Relaxed structures: amorphous SiO2/HfO2 with an oxide layer of 50% In and 50% W

Each slab has the added oxide between SiO2 below and HfO2 above. Learned potentials melted, quenched and relaxed it. DFT then relaxed only its middle, for up to 12 steps.

A slab (Hf24In4O114Si24W4), relaxed in r2SCAN:
170
Lattice="10.5 0 0 0 10.5 0 0 0 30" pbc="T T F"
O 6.755 5.609 5.403
O 3.919 6.022 5.393
O 9.316 6.219 5.41
O 10.026 8.776 5.409
O 8.464 3.611 5.577
O 1.366 6.71 5.576
O 8.96 0.891 5.792
Si 8.218 5.173 5.976
Si 10.4 7.28 5.977
O 2.693 2.35 6.09
O 5.055 3.831 6.144
Si 5.292 5.45 6.077
O 0.951 0.298 6.257
Si 9.948 10.167 6.26
Si 2.692 6.386 6.427
Si 8.991 2.382 6.496
O 4.995 1.237 6.784
Si 4.161 2.634 6.762
O 0.071 2.704 6.769
Si 1.38 1.749 6.855
O 3.12 7.67 7.321
O 5.401 6.365 7.443
O 5.299 9.043 7.396
O 2.547 5.173 7.521
O 8.339 5.241 7.595
O 10.437 7.407 7.608
O 9.418 9.768 7.758
Si 5.199 0.071 7.91
O 8.08 2.36 7.85
Si 4.609 7.704 7.979
O 3.86 3.095 8.284
O 1.715 1.569 8.419
O 6.625 0.3 8.618
Si 9.597 8.398 8.608
Si 3.162 4.442 8.848
O 3.906 0.121 8.889
O 8.208 7.57 8.877
Si 8.342 5.941 9.036
Si 7.328 1.668 9.122
Si 2.626 0.84 9.58
O 4.431 5.168 9.613
O 4.626 7.743 9.609
O 6.094 2.43 9.916
O 9.731 5.923 9.884
O 2.02 4.439 10.001
O 10.293 8.419 10.027
O 7.255 5.32 10.065
O 8.494 1.364 10.2
O 1.758 10.26 10.422
O 3.378 1.898 10.575
Si 4.527 6.452 10.598
Si 4.958 1.988 11.035
Si 10.121 7.099 11.157
Si 1.994 5.226 11.441
Si 7.331 5.98 11.546
O 3.167 6.381 11.453
Si 8.682 0.631 11.619
O 5.829 6.658 11.632
O 5.37 0.665 11.817
O 0.621 5.917 11.82
Si 0.905 9.785 11.761
O 7.866 9.807 11.821
O 10.235 0.417 11.936
O 8.553 6.976 11.856
O 4.892 3.229 12.136
O 0.372 8.307 12.186
In 5.979 9.294 12.292
O 2.392 4.157 12.611
O 8.206 1.826 12.739
O 7.445 4.761 12.671
O 4.23 8.582 12.981
O 1.962 10.107 12.995
Si 3.719 3.492 13.212
W 7.963 3.343 13.69
Si 3.012 9.186 13.783
O 6.98 8.659 14.136
O 3.357 2.287 14.2
O 4.436 4.633 14.247
O 2.056 7.886 14.406
O 9.433 3.729 14.597
O 6.754 3.076 14.859
O 9.755 7.822 15.017
O 3.436 9.976 15.146
W 8.338 8.892 15.231
O 8.957 0.094 15.263
Hf 3.137 1.25 15.884
W 1.157 7.753 15.953
W 4.354 4.475 16.054
O 1.289 1.811 16.304
O 0.546 6.093 16.431
O 2.73 5.009 16.484
O 0.703 9.445 16.489
O 4.426 2.775 16.6
In 9.693 4.383 16.63
O 8.096 5.583 16.746
Hf 10.075 0.859 16.83
O 5.434 5.631 16.817
O 7.694 8.697 16.858
O 2.618 7.623 17.033
O 8.891 2.477 17.236
O 3.356 0.62 17.949
O 8.897 0.071 18.327
O 0.543 4.111 18.321
Hf 1.923 5.811 18.331
Hf 7.054 5.795 18.32
O 6.04 3.829 18.51
O 6.349 0.574 18.639
O 0.778 0.659 18.579
O 5.974 7.647 18.563
O 0.75 7.66 18.566
In 2.081 9.38 18.581
In 2.152 2.291 18.817
Hf 7.439 2.371 18.794
Hf 7.438 9.147 18.936
O 3.122 4.151 18.976
O 8.406 7.206 19.14
O 8.346 4.411 19.265
O 3.181 6.621 19.596
O 3.664 9.323 19.91
Hf 4.817 0.492 19.987
Hf 9.979 0.434 20.15
Hf 4.806 3.858 20.115
Hf 10.042 3.916 20.133
Hf 4.772 7.582 20.139
O 8.832 2.119 20.196
Hf 10.057 7.634 20.154
O 3.681 2.077 20.29
O 5.835 5.721 20.515
O 0.509 5.75 20.458
O 8.787 9.305 20.47
O 0.825 2.318 20.576
O 6.147 2.33 20.572
O 0.84 9.319 20.579
O 6.115 9.315 20.596
O 4.897 0.527 22.239
O 10.148 0.532 22.236
O 4.901 4.027 22.239
O 10.151 4.033 22.238
O 4.903 7.533 22.242
O 10.154 7.525 22.239
O 2.172 0.526 22.432
O 7.422 0.528 22.435
O 2.176 4.027 22.434
O 7.426 4.029 22.433
O 2.181 7.526 22.433
O 7.428 7.526 22.435
Hf 1.058 2.277 22.72
Hf 6.308 2.278 22.723
Hf 1.06 5.778 22.723
Hf 6.312 5.777 22.723
Hf 1.061 9.275 22.719
Hf 6.309 9.276 22.724
Hf 3.643 0.526 23.821
Hf 8.893 0.528 23.82
Hf 3.644 4.025 23.823
Hf 8.895 4.028 23.822
Hf 3.647 7.526 23.824
Hf 8.897 7.526 23.823
O 2.494 2.275 24.249
O 4.935 2.277 24.191
O 7.745 2.279 24.25
O 10.185 2.28 24.189
O 4.938 5.775 24.192
O 10.189 5.777 24.195
O 2.496 9.275 24.248
O 4.938 9.278 24.197
O 7.747 9.276 24.249
O 10.187 9.279 24.187
O 2.497 5.777 24.253
O 7.748 5.777 24.252

A slab (Hf24In4O114Si24W4), relaxed in r2SCAN:
170
Lattice="10.5 0 0 0 10.5 0 0 0 30" pbc="T T F"
O 10.116 6.56 5.346
O 10.09 9.16 5.277
O 9.346 1.275 5.361
O 9.196 4.045 5.493
O 2.081 8.043 5.586
Si 0.441 7.893 5.858
O 7.469 5.895 6.027
Si 9.087 5.543 6.138
O 7.614 9.796 6.149
Si 9.2 10.285 6.053
O 4.703 9.292 6.177
O 5.853 1.203 6.343
Si 9.341 2.633 6.282
O 4.55 5.86 6.333
Si 3.198 8.731 6.659
Si 6.062 10.117 6.688
O 5.995 3.833 6.804
Si 6.083 5.442 6.8
O 0.166 2.857 7.184
Si 6.465 2.39 7.286
O 8.076 2.392 7.261
O 2.293 9.936 7.253
Si 3.392 6.002 7.535
O 0.282 7.858 7.5
O 10.027 10.475 7.458
O 1.754 5.787 7.601
O 9.614 5.577 7.714
O 3.493 7.612 7.811
O 6.267 6.156 8.243
Si 1.002 10.329 8.152
Si 0.398 6.431 8.31
O 6.15 9.936 8.305
O 3.85 4.76 8.504
O 1.461 1.271 8.734
Si 0.568 2.601 8.726
O 6.029 2.026 8.804
O 1.452 3.815 9.326
O 0.752 9.407 9.435
Si 6.125 0.548 9.495
O 9.683 2.313 9.536
Si 6.939 6.015 9.742
Si 2.877 4.427 9.796
O 0.345 6.494 9.886
O 7.082 4.418 10.114
O 8.32 6.834 10.124
O 7.592 0.556 10.241
O 4.726 0.235 10.287
O 2.8 5.887 10.572
Si 8.914 1.46 10.684
O 5.896 6.626 10.843
O 3.456 3.432 10.907
Si 9.724 6.953 10.977
Si 0.574 9.706 11.002
O 10.073 0.471 11.305
O 2.166 9.857 11.447
O 10.254 8.392 11.534
Si 3.706 10.44 11.537
Si 7.038 3.647 11.57
O 8.249 2.59 11.672
O 0.277 3.484 11.934
O 5.7 2.807 11.959
Si 3.035 6.012 12.159
O 3.489 1.317 12.311
Si 4.106 2.807 12.258
O 9.731 5.97 12.261
Si 5.883 6.081 12.377
O 4.45 5.317 12.536
O 4.647 9.508 12.467
O 7.003 4.941 12.61
O 3.184 7.472 12.939
O 1.799 5.468 12.974
W 0.105 4.559 13.244
O 5.827 7.337 13.39
Si 4.529 8.314 13.511
O 3.607 3.225 13.765
O 8.964 3.963 14.066
O 1.107 3.379 14.355
O 0.757 8.904 14.837
In 1.941 7.302 14.868
O 0.418 5.792 15.035
O 4.09 8.681 14.99
W 2.505 2.331 15.08
O 8.298 0.383 15.267
O 1.173 1.131 15.403
O 3.788 1.067 15.379
W 8.244 4.201 15.752
O 7.855 5.851 15.901
O 6.777 3.283 16.104
Hf 0.648 9.972 16.391
O 6.387 8.924 16.534
O 2.551 3.252 16.62
Hf 4.431 10.017 16.592
O 9.666 3.73 16.825
In 1.066 5.042 16.822
O 2.579 6.617 16.75
W 7.752 10.226 16.762
O 9.307 9.093 16.917
O 2.468 9.392 16.909
O 6.057 0.762 16.978
O 8.35 1.098 18.013
In 6.082 2.498 18.138
O 3.8 0.861 18.238
O 0.806 1.321 18.387
O 0.534 6.587 18.369
Hf 2.373 7.88 18.435
O 4.352 8.786 18.433
O 7.924 6.611 18.532
O 4.333 3.578 18.611
O 0.941 3.905 18.616
In 6.21 7.863 18.615
O 0.691 9.117 18.567
O 7.78 3.665 18.681
O 7.762 9.25 18.749
Hf 9.631 2.65 18.784
Hf 2.581 2.445 18.855
Hf 9.459 7.865 18.943
O 2.725 6.284 19.727
O 6.029 1.139 19.835
O 5.791 6.234 19.761
Hf 7.72 5.182 20.03
Hf 4.274 10.346 20.026
Hf 0.789 0.018 20.091
Hf 4.336 4.937 20.123
Hf 0.802 5.322 20.112
Hf 7.735 0.144 20.159
O 9.525 1.219 20.285
O 2.541 1.145 20.398
O 9.569 6.413 20.415
O 2.534 9.088 20.39
O 9.629 3.896 20.452
O 2.522 3.828 20.556
O 5.987 9.179 20.577
O 9.579 9.156 20.562
O 6.084 3.943 20.651
O 0.786 5.038 22.198
O 4.302 5.035 22.199
O 7.79 5.04 22.2
O 0.791 10.29 22.2
O 4.302 10.285 22.205
O 7.802 10.29 22.202
O 0.791 2.514 22.391
O 4.294 2.509 22.389
O 7.792 2.513 22.393
O 0.797 7.764 22.387
O 4.299 7.762 22.392
O 7.798 7.763 22.398
Hf 2.543 3.628 22.678
Hf 6.043 3.632 22.683
Hf 9.54 3.632 22.681
Hf 2.547 8.88 22.684
Hf 6.05 8.88 22.686
Hf 9.547 8.884 22.684
Hf 0.792 1.047 23.782
Hf 4.295 1.047 23.784
Hf 7.794 1.047 23.784
Hf 0.793 6.298 23.777
Hf 4.296 6.294 23.781
Hf 7.796 6.295 23.785
O 2.544 5.005 24.143
O 2.543 2.196 24.209
O 6.04 2.198 24.213
O 9.542 2.199 24.211
O 6.045 5.005 24.157
O 9.541 5.006 24.153
O 2.544 7.445 24.209
O 6.044 7.447 24.214
O 9.55 7.448 24.211
O 2.544 10.256 24.151
O 6.051 10.257 24.155
O 9.547 10.256 24.158

A slab (Hf24In4O114Si24W4), relaxed in r2SCAN:
170
Lattice="10.5 0 0 0 10.5 0 0 0 30" pbc="T T F"
O 8.869 8.301 5.347
O 10.175 5.834 5.469
O 0.759 0.532 5.605
O 6.502 7.397 5.595
O 6.655 10.052 5.597
O 6.299 2.237 5.734
O 0.396 3.266 5.65
O 8.28 4 5.749
O 0.887 8.255 5.909
Si 10.03 7.358 6.035
Si 7.415 8.677 5.992
Si 9.808 4.388 6.143
O 5.803 4.938 6.146
Si 6.811 3.659 6.34
Si 0.844 1.93 6.455
Si 6.358 0.833 6.579
Si 0.954 9.727 6.59
Si 6.037 6.415 6.79
O 2.39 1.992 7.018
O 4.859 0.7 7.295
O 2.43 9.941 7.259
O 4.779 7.23 7.432
O 7.738 0.859 7.477
O 9.678 7.114 7.598
O 7.6 8.695 7.634
O 10.159 9.803 7.612
Si 3.263 0.778 7.729
O 10.222 1.77 7.655
O 9.866 4.404 7.758
O 6.827 3.411 7.937
O 7.197 6.24 7.948
Si 9.21 0.554 8.124
Si 8.287 7.394 8.367
O 2.878 5.903 8.499
O 4.265 3.652 8.756
Si 3.914 7.117 8.775
Si 5.803 3.278 9.176
O 3.176 8.472 9.236
O 3.068 1.013 9.318
O 1.464 3.751 9.274
Si 10.416 4.347 9.266
Si 2.943 4.486 9.358
O 9.241 0.481 9.732
O 5.896 1.756 9.747
O 0.154 5.78 9.931
O 8.71 7.635 9.888
O 0.734 8.227 10.042
O 4.85 6.717 10.059
O 9.134 3.833 10.199
O 6.437 4.238 10.297
Si 10.147 7.159 10.515
Si 2.229 8.476 10.561
Si 3.102 0.638 10.894
O 3.287 4.853 10.915
O 7.113 10.173 10.932
Si 5.904 0.738 10.998
Si 7.863 4.484 11.026
O 4.552 10.422 11.135
Si 8.658 0.093 11.166
O 2.091 9.932 11.242
Si 4.03 6.241 11.403
O 7.901 5.973 11.602
O 2.826 7.365 11.59
O 2.889 1.876 11.879
O 9.447 9.461 11.977
O 8.697 1.365 12.172
O 10.254 7.07 12.154
O 6.08 1.616 12.367
O 7.669 3.716 12.472
O 4.921 6.11 12.732
Si 7.502 2.182 12.873
Si 9.667 8.27 13.021
In 6.947 5.978 13.427
In 3.347 2.066 13.826
O 8.281 7.889 13.868
O 3.401 4.152 14.057
O 0.001 8.713 14.354
O 7.581 2.187 14.463
O 8.633 5.167 14.592
O 2.999 7.059 14.854
O 4.872 1.497 15.066
O 0.611 3.544 15.101
W 3.925 5.524 15.081
O 5.721 5.741 15.162
O 2.217 0.987 15.347
O 7.851 10.199 15.446
W 10.044 4.901 15.621
W 8.763 8.731 15.629
O 0.407 6.439 15.861
In 1.572 8.244 15.884
W 7.285 1.767 16.235
In 0.968 2.014 16.596
O 7.877 7.65 16.616
Hf 3.986 0.769 16.682
O 3.41 4.992 16.679
O 8.95 1.667 16.765
O 10.201 9.127 16.789
O 6.756 3.378 16.889
O 3.024 9.34 16.894
O 6.131 0.734 17.124
O 9.553 4.309 17.189
O 3.085 2.404 17.454
O 0.52 2.427 18.52
O 1.284 7.849 18.649
O 4.29 0.124 18.691
O 4.817 5.354 18.746
Hf 3.206 3.955 18.813
Hf 6.55 4.181 18.782
O 8.454 10.302 18.811
O 1.22 10.479 18.801
O 1.315 4.934 18.898
O 8.198 5.395 18.905
Hf 2.821 9.253 18.999
Hf 10.084 9.254 18.95
O 7.948 2.812 19.34
Hf 9.806 3.91 19.282
O 5.112 2.88 19.352
O 2.807 2.501 20.246
Hf 1.311 6.44 20.205
O 3.234 7.704 20.212
O 6.433 7.664 20.188
O 9.762 7.7 20.159
Hf 8.299 1.074 20.302
Hf 4.586 1.221 20.329
Hf 1.139 1.385 20.328
Hf 4.832 6.502 20.413
Hf 8.088 6.643 20.432
O 9.991 2.484 20.75
O 6.435 0.432 20.793
O 6.476 5.104 20.834
O 3.032 5.218 20.77
O 10.053 5.252 20.818
O 2.902 10.436 20.813
O 10.062 10.391 20.797
O 1.225 1.124 22.463
O 4.728 1.119 22.462
O 8.233 1.123 22.467
O 1.228 6.375 22.475
O 4.73 6.37 22.472
O 8.236 6.372 22.471
O 1.232 3.848 22.671
O 4.728 3.843 22.661
O 8.233 3.846 22.666
O 1.232 9.095 22.663
O 4.733 9.092 22.657
O 8.237 9.095 22.661
Hf 2.983 10.21 22.943
Hf 6.484 10.21 22.946
Hf 9.984 10.214 22.949
Hf 2.981 4.961 22.959
Hf 6.481 4.961 22.952
Hf 9.982 4.964 22.959
Hf 4.729 2.372 24.048
Hf 1.23 2.372 24.053
Hf 8.231 2.375 24.053
Hf 1.233 7.628 24.058
Hf 4.734 7.626 24.053
Hf 8.235 7.626 24.053
O 2.978 1.079 24.414
O 6.48 1.079 24.419
O 9.98 1.081 24.424
O 2.983 6.333 24.429
O 6.486 6.33 24.424
O 9.982 6.334 24.433
O 2.982 3.521 24.486
O 6.477 3.521 24.476
O 9.98 3.523 24.485
O 2.986 8.775 24.476
O 6.484 8.773 24.474
O 9.984 8.777 24.481

A slab (Hf24In4O114Si24W4), relaxed in r2SCAN:
170
Lattice="10.5 0 0 0 10.5 0 0 0 30" pbc="T T F"
O 3.032 5.545 5.314
O 1.016 7.548 5.348
O 3.666 2.724 5.391
O 10.329 9.98 5.539
O 8.821 7.913 5.615
O 6.169 8.656 5.739
O 4.324 0.111 5.775
O 1.853 0.997 5.922
O 9.912 2.078 6.035
O 6.963 6.157 5.979
Si 2.386 6.914 5.996
O 3.54 8.05 5.976
Si 10.304 8.427 6.017
Si 3.625 4.202 6.08
Si 3.38 1.358 6.242
Si 7.364 7.682 6.282
Si 4.714 9.126 6.32
Si 0.332 0.782 6.358
O 5.187 4.408 6.448
O 7.902 3.769 6.467
O 10.488 4.592 6.759
Si 6.7 4.818 6.825
Si 9.413 3.357 6.903
O 2.556 3.998 7.304
O 1.871 6.428 7.48
O 10.494 8.426 7.648
Si 1.29 4.928 7.715
O 3.558 1.579 7.849
O 7.48 7.823 7.882
O 4.841 9.188 7.921
O 0.295 0.471 7.961
O 6.757 5.049 8.436
O 9.469 2.91 8.463
Si 10.331 9.633 8.737
O 4.723 3.605 9.063
O 0.807 4.621 9.229
Si 4.159 2.057 9.285
Si 7.727 8.294 9.428
O 8.901 9.424 9.429
Si 5.066 9.664 9.431
Si 5.577 4.92 9.547
O 5.136 0.778 9.621
O 4.596 6.227 9.567
Si 10.001 3.778 9.735
O 1.015 9.437 9.802
O 6.455 9.089 9.978
O 3.9 8.815 10.163
O 8.905 4.742 10.363
O 7.975 7.088 10.496
O 3.212 2.092 10.617
Si 3.946 7.276 10.646
O 10.328 2.696 10.843
O 6.387 4.945 10.962
O 2.465 6.794 11.052
Si 7.867 5.615 11.218
Si 1.023 9.716 11.374
O 10.369 0.282 11.756
O 2.436 10.343 11.845
O 4.853 7.285 11.993
Si 2.838 1.407 12.056
O 0.635 8.343 12.096
Si 0.037 1.841 12.159
O 0.386 5.381 12.281
O 6.63 2.566 12.587
O 1.527 2.159 12.659
W 1.389 6.73 12.665
O 8.148 5.563 12.846
O 3.91 1.485 13.24
O 9.43 2.086 13.314
O 2.986 6.281 13.548
Si 4.497 6.91 13.508
O 7.37 10.367 13.606
W 7.664 1.568 13.676
In 6.413 4.207 13.947
O 5.54 5.969 14.189
O 0.564 7.119 14.277
O 4.413 8.3 14.409
Hf 9.533 5.848 14.633
Si 3.803 1.873 14.831
O 4.5 3.384 14.863
O 0.033 4.317 14.864
O 7.242 2.304 15.207
O 2.248 1.831 15.497
O 7.761 4.958 15.486
O 4.527 0.799 15.791
W 4.312 8.155 16.248
In 0.773 3.166 16.34
O 4.033 6.43 16.349
O 9.55 6.717 16.523
In 4.339 4.433 16.607
O 2.869 9.063 16.821
O 5.914 8.579 16.886
Si 7.816 4.298 17.009
O 9.176 3.396 17.097
O 6.264 3.798 17.231
O 2.452 3.97 17.163
In 3.128 0.781 17.301
O 9.602 9.356 17.414
W 9.559 7.775 17.996
O 1.575 0 18.536
O 0.748 2.421 18.499
O 8.04 5.094 18.485
O 0.898 7.643 18.603
O 7.759 7.667 18.606
O 4.123 2.275 18.691
O 4.245 7.635 18.659
O 4.296 10.138 18.811
O 7.382 10.372 18.777
O 4.277 4.816 18.862
O 0.722 4.88 19.013
Hf 2.574 8.774 19.08
Hf 6.092 8.926 19.061
O 7.72 2.602 19.177
Hf 9.577 3.535 19.201
Hf 2.426 3.608 19.195
Hf 5.873 3.376 19.294
O 9.551 7.266 20.076
Hf 0.738 0.802 20.274
Hf 7.79 6.224 20.282
Hf 4.304 6.253 20.309
Hf 4.177 0.894 20.415
Hf 7.839 0.891 20.354
Hf 0.798 6.277 20.395
O 9.683 2.083 20.549
O 6.065 7.316 20.466
O 2.412 2.053 20.557
O 2.548 7.329 20.558
O 5.847 1.982 20.686
O 6.098 4.801 20.72
O 2.562 4.84 20.818
O 9.375 4.832 20.82
O 2.496 9.959 20.816
O 5.925 9.975 20.848
O 9.563 10.117 20.762
O 0.748 0.689 22.465
O 4.255 0.691 22.46
O 7.758 0.685 22.469
O 0.744 5.936 22.466
O 4.254 5.936 22.462
O 7.75 5.935 22.465
O 4.256 8.666 22.645
O 0.748 3.411 22.654
O 4.251 3.414 22.655
O 7.749 3.407 22.655
O 0.753 8.664 22.657
O 7.758 8.661 22.657
Hf 2.499 4.532 22.947
Hf 6.002 4.532 22.949
Hf 9.498 4.53 22.947
Hf 2.506 9.783 22.944
Hf 6.009 9.783 22.944
Hf 9.505 9.784 22.955
Hf 0.751 1.947 24.046
Hf 4.253 1.948 24.044
Hf 0.749 7.197 24.046
Hf 4.252 7.2 24.039
Hf 7.752 7.196 24.047
Hf 7.751 1.947 24.05
O 2.507 0.659 24.411
O 6.003 0.66 24.413
O 9.506 0.658 24.426
O 2.5 5.911 24.412
O 6.003 5.91 24.418
O 9.5 5.907 24.418
O 2.5 3.1 24.474
O 6 3.101 24.479
O 9.499 3.099 24.475
O 9.502 8.348 24.482
O 2.506 8.35 24.468
O 6 8.351 24.469

A slab (Hf24In4O114Si24W4), relaxed in r2SCAN:
170
Lattice="10.5 0 0 0 10.5 0 0 0 30" pbc="T T F"
O 9.397 2.346 5.269
O 0.727 4.237 5.302
O 8.346 4.826 5.276
O 1.41 1.772 5.738
Si 9.644 3.925 5.67
O 10.32 10.194 5.759
O 3.377 3.662 5.946
O 6.551 6.678 5.882
Si 10.37 1.303 6.054
Si 1.814 3.294 6.149
O 2.364 9.515 6.263
Si 7.235 5.285 6.392
O 6.019 4.172 6.537
O 4.699 8.564 6.487
Si 0.819 9.331 6.714
O 4.219 6.012 6.807
Si 4.443 4.417 6.93
Si 5.361 7.169 6.874
O 0.429 7.787 7.043
O 9.6 4.135 7.257
Si 3.451 9.07 7.392
O 9.992 1.498 7.636
O 1.483 3.366 7.746
O 7.773 5.666 7.902
O 2.749 7.837 8.229
O 0.869 9.965 8.214
Si 0.24 4.218 8.376
Si 1.226 7.245 8.391
O 5.928 7.349 8.402
O 4.053 10.207 8.394
O 4.112 3.984 8.454
O 0.948 5.666 8.487
Si 10.428 0.563 8.889
Si 7.253 6.703 9.017
O 8.365 7.844 9.214
O 9.12 10.315 9.535
Si 4.291 0.533 9.74
O 5.907 0.7 9.823
O 10.221 3.748 9.806
O 0.762 7.813 9.835
O 3.657 2.03 9.875
Si 4.378 3.474 9.941
O 0.894 1.068 10.103
O 5.947 3.221 10.255
Si 8.482 9.036 10.307
O 6.849 5.988 10.406
O 8.246 2.188 10.488
Si 6.672 1.831 10.718
O 3.354 10.322 10.858
Si 9.305 3.283 11.041
O 7.092 9.214 11.112
O 3.867 4.452 11.154
Si 1.876 0.393 11.254
Si 0.52 8.168 11.384
O 9.426 8.487 11.518
O 8.6 4.558 11.734
Si 7.317 5.507 11.873
O 1.174 9.578 11.861
O 6.452 1.368 12.24
O 10.204 2.656 12.201
O 2.038 1.519 12.41
O 0.983 7.004 12.361
O 6.159 4.574 12.591
Si 4.475 4.637 12.664
O 7.528 6.767 12.831
Hf 6.986 8.637 13.004
Si 0.95 2.426 13.175
O 4.145 6.065 13.311
O 4.221 3.368 13.616
O 5.132 8.439 13.605
In 6.038 2.534 13.776
O 1.544 3.788 13.796
O 8.198 9.94 13.972
In 0.931 7.324 14.34
O 0.382 1.6 14.448
Si 4.34 7.278 14.392
O 2.872 7.756 14.867
O 9.571 7.727 15.121
Si 1.536 4.333 15.347
O 7.123 2.321 15.398
O 0.359 5.488 15.353
O 7.068 8.18 15.405
W 8.567 9.235 15.629
O 2.897 5.054 15.781
O 10.12 10.262 15.756
O 4.847 6.848 15.939
W 0.255 1.444 16.296
O 1.232 3.062 16.336
O 1.199 7.847 16.678
O 9.229 2.064 16.835
O 7.697 10.467 16.831
Hf 2.799 6.733 16.888
O 5.156 1.558 17.048
W 6.842 1.766 17.141
Hf 10.098 6.629 17.051
In 6.605 7.031 17.105
O 8.248 5.691 17.167
O 1.294 0.39 17.466
O 9.015 8.439 17.464
O 1.295 5.604 17.806
O 7.002 3.343 18.043
O 6.66 8.416 18.691
O 3.632 6.744 18.761
O 9.938 0.801 19.049
O 7.01 0.862 18.956
O 6.391 5.887 19.042
Hf 8.316 9.712 18.987
O 9.927 3.631 19.11
O 9.778 6.192 19.132
Hf 8.186 4.752 19.152
O 2.629 1.09 19.327
O 2.854 3.941 19.341
In 4.635 4.902 19.305
W 1.204 10.415 19.331
Hf 1.042 4.733 19.594
O 2.253 8.966 19.583
O 10.31 8.979 19.652
O 5.042 3.209 20.372
Hf 6.408 7.459 20.537
Hf 9.763 2.151 20.624
O 7.956 3.251 20.586
Hf 6.448 1.793 20.682
Hf 3.161 2.356 20.706
Hf 9.752 7.389 20.739
Hf 3.251 7.553 20.664
O 8.095 8.588 20.731
O 1.123 3.146 20.95
O 4.823 8.596 20.869
O 8.147 6.019 21.046
O 1.195 6.272 21.015
O 0.913 0.538 21.085
O 4.635 6.028 21.134
O 8.255 0.75 21.179
O 4.657 0.914 21.195
O 2.924 1.952 22.77
O 6.425 1.954 22.771
O 9.918 1.956 22.773
O 2.924 7.204 22.782
O 6.425 7.206 22.784
O 9.917 7.207 22.785
O 2.927 4.678 22.974
O 6.428 4.679 22.976
O 9.927 4.68 22.978
O 2.926 9.925 22.968
O 6.427 9.926 22.971
O 9.925 9.927 22.971
Hf 1.176 0.541 23.254
Hf 4.678 0.54 23.254
Hf 8.175 0.544 23.256
Hf 1.176 5.793 23.268
Hf 4.678 5.792 23.267
Hf 8.176 5.796 23.271
Hf 2.927 3.203 24.357
Hf 6.427 3.203 24.359
Hf 9.926 3.204 24.36
Hf 2.926 8.459 24.363
Hf 6.426 8.458 24.365
Hf 9.925 8.46 24.366
O 1.175 1.91 24.724
O 4.676 1.909 24.726
O 8.175 1.911 24.731
O 1.173 7.164 24.738
O 4.675 7.163 24.739
O 8.173 7.164 24.746
O 4.676 4.35 24.789
O 1.18 4.351 24.791
O 8.178 4.352 24.792
O 1.177 9.606 24.785
O 4.675 9.606 24.786
O 8.176 9.607 24.788
